Relaxed structures from a DFT study of the (10-16) twin boundary in WC-type TaN

They can include metastable forms and reference structures, such as a clean host or a free molecule. Learned potentials proposed many of the starting structures, and made any amorphous part.

One form of the boundary (52 N and 52 Ta atoms), relaxed in r2SCAN:
104
Lattice="2.9365 0 0 0 15.5288 0 0 0 25.2103" pbc="T T T"
Ta 2.202 12.567 0.058
N 0.734 6.477 0.296
Ta 0.734 15.066 0.478
N 2.202 8.961 0.87
Ta 2.202 2.017 0.965
N 0.734 11.455 1.332
Ta 0.734 4.536 1.385
N 2.202 13.978 1.763
Ta 2.202 7.045 1.883
N 0.734 0.927 2.241
Ta 0.734 9.526 2.48
N 2.202 3.418 2.642
Ta 2.202 12.044 2.862
N 0.734 5.949 3.09
Ta 0.734 14.529 3.346
Ta 2.202 1.462 3.846
N 2.202 8.468 3.764
Ta 0.734 3.962 4.156
N 0.734 10.967 4.151
N 2.202 13.439 4.471
Ta 2.202 6.519 4.685
N 0.734 0.38 5.12
Ta 0.734 9.011 5.443
N 2.202 2.87 5.474
N 0.734 5.402 5.641
Ta 2.202 11.581 5.649
Ta 2.202 14.563 6.176
Ta 2.202 4.478 6.82
Ta 0.734 1.814 6.94
N 0.734 10.691 6.885
N 2.202 8.125 6.975
Ta 0.734 12.648 7.949
N 0.734 5.395 8.08
N 2.202 2.974 8.315
Ta 2.202 9.994 8.307
Ta 0.734 7.451 8.667
N 0.734 0.628 8.757
N 2.202 13.487 9.282
Ta 2.202 4.939 9.504
N 0.734 11.048 9.624
Ta 0.734 2.425 9.837
N 2.202 8.527 9.992
Ta 2.202 15.489 10.152
N 0.734 6.049 10.676
Ta 0.734 12.974 10.749
N 2.202 3.531 11.148
Ta 2.202 10.45 11.158
N 0.734 1.031 11.532
Ta 0.734 7.962 11.628
N 2.202 14.078 12.006
Ta 2.202 5.481 12.243
N 0.734 11.556 12.441
Ta 0.734 2.962 12.663
N 2.202 9.052 12.901
Ta 2.202 0.462 13.083
N 0.734 6.568 13.475
Ta 0.734 13.512 13.571
N 2.202 4.074 13.937
Ta 2.202 10.993 13.99
N 0.734 1.551 14.368
Ta 0.734 8.483 14.488
N 2.202 14.602 14.846
Ta 2.202 6.002 15.085
N 0.734 12.111 15.247
Ta 0.734 3.485 15.467
N 2.202 9.58 15.695
Ta 2.202 1 15.951
N 0.734 7.06 16.369
Ta 0.734 14.067 16.451
N 2.202 4.561 16.756
Ta 2.202 11.567 16.761
N 0.734 2.09 17.076
Ta 0.734 9.01 17.29
N 2.202 15.148 17.725
Ta 2.202 6.518 18.048
N 0.734 12.658 18.08
N 2.202 10.127 18.246
Ta 0.734 3.948 18.254
Ta 0.734 0.966 18.781
Ta 0.734 11.051 19.425
N 2.202 4.838 19.49
Ta 2.202 13.715 19.545
N 0.734 7.404 19.581
Ta 2.202 2.881 20.554
N 2.202 10.134 20.685
Ta 0.734 5.535 20.912
N 0.734 12.555 20.92
Ta 2.202 8.078 21.272
N 2.202 14.9 21.363
N 0.734 2.042 21.887
Ta 0.734 10.59 22.109
N 2.202 4.481 22.229
Ta 2.202 13.104 22.442
N 0.734 7.001 22.597
Ta 0.734 0.04 22.757
N 2.202 9.48 23.281
Ta 2.202 2.555 23.354
Ta 0.734 5.079 23.763
N 0.734 11.998 23.753
N 2.202 14.498 24.137
Ta 2.202 7.567 24.233
N 0.734 1.451 24.611
Ta 0.734 10.048 24.848
N 2.202 3.973 25.046

One form of the boundary (52 N and 52 Ta atoms), relaxed in r2SCAN:
104
Lattice="2.9365 0 0 0 15.5288 0 0 0 25.4516" pbc="T T T"
N 1.468 5.071 0.135
Ta 1.468 13.677 0.263
N 0 7.581 0.616
Ta 0 0.651 0.819
N 1.468 10.056 1.108
Ta 1.468 3.138 1.318
N 0 12.569 1.496
Ta 0 5.635 1.688
N 1.468 15.102 2.02
Ta 1.468 8.1 2.294
N 0 2.061 2.598
Ta 0 10.632 2.703
N 1.468 4.569 2.962
Ta 1.468 13.163 3.021
N 0 6.987 3.268
Ta 0 0.097 3.683
N 1.468 9.638 3.988
Ta 1.468 2.667 4.188
N 0 12.123 4.276
Ta 0 5.33 4.514
N 1.468 14.527 4.632
N 0 1.626 5.628
N 1.468 4.269 5.636
Ta 0 10.136 5.578
Ta 1.468 12.808 5.755
Ta 1.468 7.419 6.265
Ta 0 3.441 6.93
N 0 11.893 6.955
Ta 1.468 0.853 7.162
N 1.468 9.425 7.153
N 0 6.968 7.749
Ta 0 13.873 7.977
N 1.468 4.332 8.286
Ta 1.468 11.328 8.386
N 0 1.883 8.537
Ta 0 8.839 8.756
N 1.468 14.952 9.139
Ta 1.468 6.32 9.2
N 0 12.425 9.645
Ta 0 3.814 9.743
Ta 1.468 1.32 10.149
N 1.468 9.92 10.052
N 0 7.424 10.498
Ta 0 14.375 10.718
N 1.468 4.938 10.989
Ta 1.468 11.856 11.198
N 0 2.419 11.428
Ta 0 9.345 11.611
N 1.468 15.456 11.943
Ta 1.468 6.863 12.099
N 0 12.956 12.445
Ta 0 4.374 12.565
N 1.468 10.458 12.86
Ta 1.468 1.852 12.989
N 0 7.948 13.342
Ta 0 14.878 13.544
N 1.468 5.473 13.834
Ta 1.468 12.391 14.044
N 0 2.96 14.222
Ta 0 9.894 14.414
N 1.468 0.427 14.746
Ta 1.468 7.429 15.02
N 0 13.467 15.324
Ta 0 4.897 15.429
Ta 1.468 2.366 15.746
N 1.468 10.96 15.687
N 0 8.542 15.994
Ta 0 15.431 16.409
N 1.468 5.891 16.713
Ta 1.468 12.862 16.914
N 0 3.406 17.002
Ta 0 10.199 17.24
N 1.468 1.001 17.357
Ta 0 5.393 18.304
N 1.468 11.26 18.362
N 0 13.903 18.353
Ta 1.468 2.721 18.481
Ta 1.468 8.11 18.991
N 0 3.636 19.681
Ta 0 12.087 19.656
N 1.468 6.104 19.879
Ta 1.468 14.676 19.888
N 0 8.56 20.475
Ta 0 1.656 20.703
N 1.468 11.197 21.011
Ta 1.468 4.2 21.112
N 0 13.645 21.263
Ta 0 6.69 21.482
N 1.468 0.577 21.864
Ta 1.468 9.209 21.925
N 0 3.104 22.371
Ta 0 11.715 22.469
N 1.468 5.609 22.778
Ta 1.468 14.209 22.875
N 0 8.105 23.224
Ta 0 1.154 23.444
N 1.468 10.59 23.715
Ta 1.468 3.673 23.923
N 0 13.109 24.154
Ta 0 6.184 24.337
N 1.468 0.073 24.669
Ta 1.468 8.666 24.825
N 0 2.573 25.171
Ta 0 11.155 25.29

One form of the boundary (54 N and 54 Ta atoms), relaxed in r2SCAN:
108
Lattice="2.9365 0 0 0 15.5288 0 0 0 26.0217" pbc="T T T"
N 0 5.171 0.082
Ta 0 13.801 0.258
N 1.468 7.671 0.59
Ta 1.468 0.745 0.796
N 0 10.206 1.102
Ta 0 3.223 1.262
N 1.468 12.693 1.513
Ta 1.468 5.746 1.641
N 0 15.186 2.019
Ta 0 8.274 2.15
N 1.468 2.126 2.57
Ta 1.468 10.766 2.696
N 0 4.639 2.905
Ta 0 13.255 3.065
N 1.468 7.183 3.333
Ta 1.468 0.155 3.703
N 0 9.722 3.983
Ta 0 2.647 4.199
N 1.468 12.193 4.347
Ta 1.468 5.212 4.396
N 0 14.591 4.685
Ta 0 7.796 4.916
Ta 1.468 10.294 5.642
N 1.468 1.566 5.689
N 0 4.186 5.705
N 1.468 6.688 5.854
Ta 0 12.893 5.864
Ta 0 5.829 7.043
Ta 1.468 3.292 7.12
N 1.468 11.919 7.08
N 0 9.364 7.18
Ta 0 0.761 7.292
Ta 1.468 13.806 8.168
N 1.468 6.69 8.299
N 0 4.27 8.519
Ta 0 11.243 8.511
N 1.468 1.77 8.723
Ta 1.468 8.725 8.878
N 0 14.846 9.362
Ta 0 6.208 9.708
N 1.468 12.327 9.83
Ta 1.468 3.679 10.01
N 0 9.812 10.204
Ta 0 1.204 10.375
N 1.468 7.332 10.859
Ta 1.468 14.267 10.944
N 0 4.775 11.319
Ta 0 11.753 11.385
N 1.468 2.283 11.689
Ta 1.468 9.252 11.817
N 0 15.347 12.188
Ta 0 6.748 12.405
N 1.468 12.853 12.672
Ta 1.468 4.226 12.851
N 0 10.358 13.093
Ta 0 1.728 13.269
N 1.468 7.858 13.601
Ta 1.468 14.784 13.807
N 0 5.323 14.113
Ta 0 12.306 14.273
N 1.468 2.836 14.524
Ta 1.468 9.783 14.652
N 0 0.343 15.03
Ta 0 7.255 15.161
N 1.468 13.403 15.581
Ta 1.468 4.763 15.706
N 0 10.89 15.915
Ta 0 2.274 16.076
N 1.468 8.346 16.344
Ta 1.468 15.373 16.714
N 0 5.807 16.994
Ta 0 12.882 17.21
N 1.468 3.336 17.358
Ta 1.468 10.317 17.406
N 0 0.938 17.696
Ta 0 7.733 17.926
Ta 1.468 5.235 18.653
N 0 11.343 18.716
N 1.468 13.963 18.7
Ta 0 2.636 18.875
N 1.468 8.84 18.865
N 1.468 3.61 20.091
Ta 0 9.7 20.054
Ta 1.468 12.237 20.131
N 0 6.165 20.19
Ta 0 14.768 20.303
Ta 1.468 1.723 21.179
N 1.468 8.839 21.31
Ta 0 4.286 21.522
N 0 11.259 21.53
N 1.468 13.759 21.734
Ta 1.468 6.804 21.889
N 0 0.683 22.372
Ta 0 9.321 22.719
N 1.468 3.202 22.841
Ta 1.468 11.85 23.021
N 0 5.717 23.214
Ta 0 14.325 23.386
N 1.468 8.197 23.869
Ta 1.468 1.262 23.955
N 0 10.754 24.33
Ta 0 3.776 24.396
N 1.468 13.246 24.7
Ta 1.468 6.276 24.827
N 0 0.182 25.199
Ta 0 8.78 25.415
N 1.468 2.676 25.682
Ta 1.468 11.303 25.862

One form of the boundary (108 N and 108 Ta atoms), relaxed in r2SCAN:
216
Lattice="5.873 0 0 2.9365 15.5288 0 0 0 26.2324" pbc="T T T"
N 2.934 5.118 0.053
N 5.871 5.119 0.053
Ta 2.934 13.736 0.237
Ta 5.87 13.736 0.23
N 1.466 7.611 0.556
N 4.402 7.611 0.556
Ta 1.464 0.694 0.761
Ta 4.402 0.699 0.751
N 2.935 10.136 1.072
N 5.871 10.137 1.073
Ta 2.934 3.174 1.229
Ta 5.869 3.175 1.23
N 4.396 12.622 1.476
N 7.344 12.622 1.479
Ta 1.466 5.691 1.621
Ta 4.402 5.692 1.617
N 2.932 15.131 1.982
N 5.872 15.132 1.958
Ta 2.935 8.213 2.122
Ta 5.871 8.213 2.12
N 1.463 2.068 2.543
N 4.401 2.09 2.516
Ta 4.402 10.694 2.672
Ta 7.341 10.694 2.671
N 2.937 4.587 2.898
N 5.867 4.588 2.898
Ta 2.937 13.182 3.032
Ta 5.867 13.176 2.988
N 1.466 7.128 3.318
N 4.404 7.125 3.317
Ta 4.404 0.089 3.604
Ta 1.457 0.113 3.685
N 2.936 9.671 3.975
N 5.871 9.671 3.97
Ta 2.937 2.624 4.169
Ta 5.867 2.627 4.174
N 4.402 12.129 4.32
N 7.341 12.126 4.316
Ta 1.466 5.17 4.41
Ta 4.402 5.159 4.403
N 5.885 14.515 4.521
N 2.903 14.519 4.642
Ta 2.938 7.752 4.895
Ta 5.872 7.751 4.889
N 2.948 4.145 5.731
N 5.861 4.152 5.728
Ta 4.408 10.258 5.661
Ta 7.339 10.256 5.66
Ta 5.878 12.892 5.747
N 1.445 1.52 5.808
Ta 2.934 12.818 5.83
N 1.468 6.654 5.855
N 4.406 6.662 5.856
N 5.874 14.456 6.961
Ta 2.934 5.829 7.067
Ta 5.881 5.831 7.068
N 4.415 11.954 7.091
N 7.331 11.955 7.092
Ta 1.472 3.305 7.17
Ta 4.413 3.32 7.202
N 2.938 9.389 7.233
N 5.873 9.407 7.249
Ta 5.905 0.828 7.536
Ta 2.928 0.82 7.594
Ta 4.402 13.844 8.231
Ta 7.347 13.856 8.228
N 1.471 6.731 8.324
N 4.407 6.726 8.32
Ta 5.874 11.279 8.549
N 2.932 4.313 8.582
N 5.882 4.315 8.582
Ta 2.935 11.283 8.552
N 1.461 1.851 8.884
N 4.417 1.854 8.914
Ta 4.406 8.767 8.923
Ta 7.343 8.768 8.927
N 2.941 14.907 9.446
N 5.874 14.919 9.485
Ta 2.939 6.261 9.748
Ta 5.876 6.261 9.748
N 4.407 12.379 9.886
N 7.344 12.381 9.885
Ta 1.471 3.745 10.095
Ta 4.407 3.742 10.095
N 2.938 9.864 10.258
N 5.875 9.862 10.258
Ta 2.943 1.274 10.514
Ta 5.873 1.266 10.493
N 1.47 7.388 10.907
N 4.407 7.387 10.906
Ta 4.406 14.312 11.025
Ta 7.346 14.313 11.028
N 2.939 4.845 11.387
N 5.876 4.845 11.386
Ta 2.938 11.803 11.445
Ta 5.875 11.804 11.44
N 1.468 2.355 11.787
N 4.411 2.356 11.79
Ta 4.407 9.309 11.878
Ta 7.343 9.309 11.879
N 2.938 15.4 12.275
N 5.877 15.399 12.273
Ta 2.939 6.813 12.464
Ta 5.875 6.813 12.464
N 4.408 12.897 12.743
N 7.344 12.901 12.748
Ta 1.47 4.298 12.927
Ta 4.408 4.299 12.927
N 2.938 10.41 13.169
N 5.876 10.411 13.169
Ta 2.939 1.792 13.346
Ta 5.876 1.793 13.354
N 4.407 7.917 13.672
N 7.343 7.918 13.673
Ta 4.407 14.83 13.868
Ta 7.345 14.835 13.877
N 2.939 5.392 14.189
N 5.875 5.392 14.188
Ta 2.941 12.354 14.346
Ta 5.875 12.354 14.345
N 1.465 2.907 14.595
N 4.413 2.907 14.593
Ta 4.407 9.837 14.733
Ta 7.343 9.838 14.737
N 2.937 0.397 15.074
N 5.878 0.398 15.098
Ta 2.938 7.316 15.236
Ta 5.875 7.316 15.238
N 4.408 13.439 15.632
N 7.346 13.461 15.66
Ta 1.469 4.835 15.788
Ta 4.408 4.835 15.788
N 2.942 10.941 16.015
N 5.872 10.942 16.015
Ta 5.872 2.347 16.148
Ta 2.943 2.353 16.104
N 4.406 8.403 16.434
N 7.343 8.4 16.434
Ta 4.406 15.44 16.72
Ta 7.353 15.416 16.802
N 2.938 5.858 17.087
N 5.873 5.858 17.091
Ta 2.942 12.902 17.29
Ta 5.873 12.904 17.285
N 1.469 3.403 17.432
N 4.408 3.4 17.437
Ta 4.407 10.37 17.519
Ta 7.343 10.359 17.526
N 2.924 1.014 17.637
N 5.907 1.01 17.758
Ta 2.938 7.778 18.006
Ta 5.872 7.777 18.011
Ta 1.47 5.273 18.776
Ta 4.401 5.271 18.777
N 2.948 11.377 18.844
N 5.862 11.384 18.847
Ta 2.931 2.637 18.863
Ta 5.875 2.711 18.946
N 7.365 14.009 18.924
N 4.404 8.867 18.973
N 7.341 8.875 18.971
N 2.936 1.073 20.077
N 1.479 3.574 20.208
N 4.394 3.575 20.208
Ta 2.929 9.698 20.184
Ta 5.876 9.7 20.184
N 5.871 6.14 20.35
Ta 4.396 12.209 20.319
Ta 7.338 12.224 20.286
N 2.936 6.121 20.365
Ta 2.904 14.701 20.652
Ta 5.882 14.709 20.711
Ta 1.462 1.673 21.344
Ta 4.407 1.685 21.347
N 4.402 8.803 21.437
N 7.339 8.798 21.44
Ta 2.936 4.249 21.666
Ta 5.874 4.246 21.668
N 2.928 11.214 21.698
N 5.878 11.216 21.698
Ta 1.466 6.761 22.043
Ta 4.403 6.762 22.04
N 4.392 13.675 22.03
N 7.349 13.678 22
N 2.935 0.61 22.601
N 5.868 0.621 22.562
Ta 2.934 9.268 22.864
Ta 5.871 9.268 22.864
N 1.465 3.147 23.002
N 4.403 3.15 23.003
Ta 4.402 11.787 23.211
Ta 7.339 11.784 23.211
N 2.935 5.667 23.374
N 5.872 5.665 23.374
Ta 2.937 14.263 23.609
Ta 5.866 14.255 23.63
N 4.403 8.142 24.023
N 7.339 8.141 24.023
Ta 1.463 1.216 24.144
Ta 4.403 1.217 24.141
N 2.934 10.684 24.503
N 5.871 10.684 24.503
Ta 2.934 3.724 24.557
Ta 5.871 3.726 24.561
N 4.398 13.173 24.906
N 7.342 13.174 24.903
Ta 1.466 6.219 24.995
Ta 4.403 6.22 24.994
N 2.932 0.13 25.389
N 5.871 0.129 25.391
Ta 2.934 8.716 25.58
Ta 5.871 8.716 25.58
N 1.466 2.627 25.864
N 4.402 2.632 25.859
Ta 4.402 11.23 26.043
Ta 7.34 11.231 26.043

The cleaved cell (54 N and 54 Ta atoms, net moment 1 μB), relaxed in r2SCAN:
108
Lattice="2.9365 0 0 0 15.5288 0 0 0 39.0217" pbc="T T F"
N 1.469 1.465 6.43
Ta 0.001 5.709 6.887
Ta 1.469 3.261 7.246
N 1.469 11.96 7.402
Ta 0.001 0.732 7.617
N 1.469 6.771 8.137
Ta 1.469 13.719 8.212
N 0.001 4.321 8.557
Ta 0.001 11.2 8.594
N 1.469 1.811 9.034
Ta 1.469 8.673 9.119
N 0.001 14.815 9.501
Ta 0.001 6.21 9.643
N 1.469 12.325 9.993
Ta 1.469 3.714 10.103
N 0.001 9.813 10.393
Ta 0.001 1.214 10.559
N 1.469 7.325 10.886
Ta 1.469 14.256 11.057
N 0.001 4.809 11.371
Ta 0.001 11.759 11.518
N 1.469 2.314 11.824
Ta 1.469 9.258 11.943
N 0.001 15.348 12.325
Ta 0.001 6.746 12.447
N 1.469 12.859 12.807
Ta 1.469 4.245 12.933
N 0.001 10.363 13.225
Ta 0.001 1.744 13.394
N 1.469 7.847 13.682
Ta 1.469 14.79 13.925
N 0.001 5.335 14.191
Ta 0.001 12.309 14.394
N 1.469 2.856 14.631
Ta 1.469 9.782 14.764
N 0.001 0.352 15.15
Ta 0.001 7.256 15.241
N 1.469 13.408 15.705
Ta 1.469 4.774 15.795
N 0.001 10.889 16.031
Ta 0.001 2.287 16.184
N 1.469 8.343 16.441
Ta 1.469 15.381 16.828
N 0.001 5.815 17.083
Ta 0.001 12.884 17.326
N 1.469 3.352 17.456
Ta 1.469 10.315 17.517
N 0.001 0.95 17.807
Ta 0.001 7.736 18.021
Ta 1.469 5.248 18.749
N 0.001 11.336 18.829
N 1.469 13.96 18.812
Ta 0.001 2.653 18.973
N 1.469 8.835 18.973
N 1.469 3.625 20.187
Ta 0.001 9.689 20.167
Ta 1.469 12.232 20.239
N 0.001 6.173 20.298
Ta 0.001 14.768 20.404
Ta 1.469 1.732 21.266
N 1.469 8.836 21.428
Ta 0.001 4.3 21.619
N 0.001 11.251 21.638
N 1.469 13.756 21.833
Ta 1.469 6.807 22.011
N 0.001 0.682 22.451
Ta 0.001 9.314 22.841
N 1.469 3.214 22.927
Ta 1.469 11.844 23.126
N 0.001 5.724 23.33
Ta 0.001 14.325 23.475
Ta 1.469 1.27 24.028
N 1.469 8.196 24
N 0.001 10.748 24.439
Ta 0.001 3.793 24.485
N 1.469 13.246 24.792
Ta 1.469 6.28 24.971
N 0.001 0.184 25.267
Ta 0.001 8.768 25.559
N 1.469 2.691 25.742
Ta 1.469 11.296 25.963
N 0.001 5.187 26.23
Ta 0.001 13.801 26.363
N 1.469 7.666 26.767
Ta 1.469 0.76 26.867
N 0.001 10.191 27.228
Ta 0.001 3.255 27.338
N 1.469 12.698 27.625
Ta 1.469 5.754 27.845
N 0.001 15.195 28.105
Ta 0.001 8.25 28.363
N 1.469 2.157 28.558
Ta 1.469 10.759 28.787
N 0.001 4.669 29.056
Ta 0.001 13.247 29.178
N 1.469 7.173 29.565
Ta 1.469 0.176 29.756
N 0.001 9.701 30.019
Ta 0.001 2.698 30.175
N 1.469 12.212 30.446
Ta 1.469 5.194 30.779
N 0.001 14.623 30.802
Ta 0.001 7.786 31.309
N 0.001 4.019 31.588
Ta 1.469 10.35 31.694
Ta 0.001 13.02 31.959
N 1.469 6.683 32.106
N 0.001 9.359 32.591

The cleaved cell (54 N and 54 Ta atoms, net moment 0.5 μB), relaxed in r2SCAN:
108
Lattice="2.9365 0 0 0 15.5288 0 0 0 39.0217" pbc="T T F"
N 1.469 11.604 5.788
Ta 0.001 12.329 6.793
Ta 1.469 9.996 7.354
N 1.469 1.452 7.538
Ta 0.001 5.721 7.985
Ta 1.469 3.24 8.355
N 1.469 11.835 8.379
Ta 0.001 0.736 8.76
N 0.001 9.364 8.757
N 1.469 6.734 9.264
Ta 1.469 13.746 9.339
N 0.001 4.325 9.668
Ta 0.001 11.25 9.861
N 1.469 1.819 10.156
Ta 1.469 8.707 10.212
N 0.001 14.854 10.596
Ta 0.001 6.223 10.755
N 1.469 12.345 11.107
Ta 1.469 3.728 11.217
N 0.001 9.826 11.534
Ta 0.001 1.237 11.681
N 1.469 7.344 11.996
Ta 1.469 14.281 12.177
N 0.001 4.83 12.483
Ta 0.001 11.781 12.67
N 1.469 2.334 12.944
Ta 1.469 9.267 13.08
N 0.001 15.366 13.444
Ta 0.001 6.762 13.562
N 1.469 12.882 13.939
Ta 1.469 4.264 14.05
N 0.001 10.377 14.358
Ta 0.001 1.764 14.515
N 1.469 7.863 14.807
Ta 1.469 14.811 15.052
N 0.001 5.354 15.308
Ta 0.001 12.33 15.534
N 1.469 2.876 15.75
Ta 1.469 9.799 15.897
N 0.001 0.371 16.272
Ta 0.001 7.272 16.365
N 1.469 13.429 16.838
Ta 1.469 4.791 16.913
N 0.001 10.906 17.164
Ta 0.001 2.307 17.303
N 1.469 8.358 17.569
Ta 1.469 15.401 17.953
N 0.001 5.832 18.203
Ta 0.001 12.905 18.465
N 1.469 3.369 18.575
Ta 1.469 10.333 18.65
N 0.001 0.971 18.923
Ta 0.001 7.75 19.147
Ta 1.469 5.26 19.867
N 0.001 11.354 19.964
N 1.469 13.975 19.953
Ta 0.001 2.665 20.093
N 1.469 8.85 20.1
N 1.469 3.633 21.305
Ta 0.001 9.705 21.296
N 0.001 6.186 21.408
Ta 1.469 12.243 21.382
Ta 0.001 14.772 21.556
Ta 1.469 1.735 22.389
N 1.469 8.854 22.553
Ta 0.001 4.306 22.732
N 0.001 11.263 22.78
N 1.469 13.758 22.981
Ta 1.469 6.819 23.117
N 0.001 0.679 23.575
N 1.469 3.215 24.041
Ta 0.001 9.331 23.967
Ta 1.469 11.851 24.281
N 0.001 5.731 24.431
Ta 0.001 14.326 24.626
N 1.469 8.208 25.109
Ta 1.469 1.27 25.155
Ta 0.001 3.792 25.594
N 0.001 10.759 25.591
N 1.469 13.247 25.949
Ta 1.469 6.284 26.058
N 0.001 0.186 26.4
Ta 0.001 8.782 26.666
N 1.469 2.692 26.856
Ta 1.469 11.305 27.145
N 0.001 5.185 27.313
Ta 0.001 13.802 27.529
N 1.469 7.66 27.836
Ta 1.469 0.771 27.995
N 0.001 10.2 28.387
Ta 0.001 3.255 28.455
N 1.469 12.726 28.791
Ta 1.469 5.741 28.911
N 0.001 15.212 29.208
Ta 0.001 8.228 29.41
N 1.469 2.187 29.693
Ta 1.469 10.684 30.055
N 0.001 4.684 30.156
Ta 0.001 13.277 30.379
N 1.469 7.132 30.566
Ta 1.469 0.21 30.908
N 0.001 9.565 31.058
Ta 0.001 2.823 31.337
Ta 1.469 5.332 31.847
N 0.001 14.67 31.769
Ta 0.001 7.795 32.228
N 0.001 4.151 32.714
N 1.469 7.084 33.234
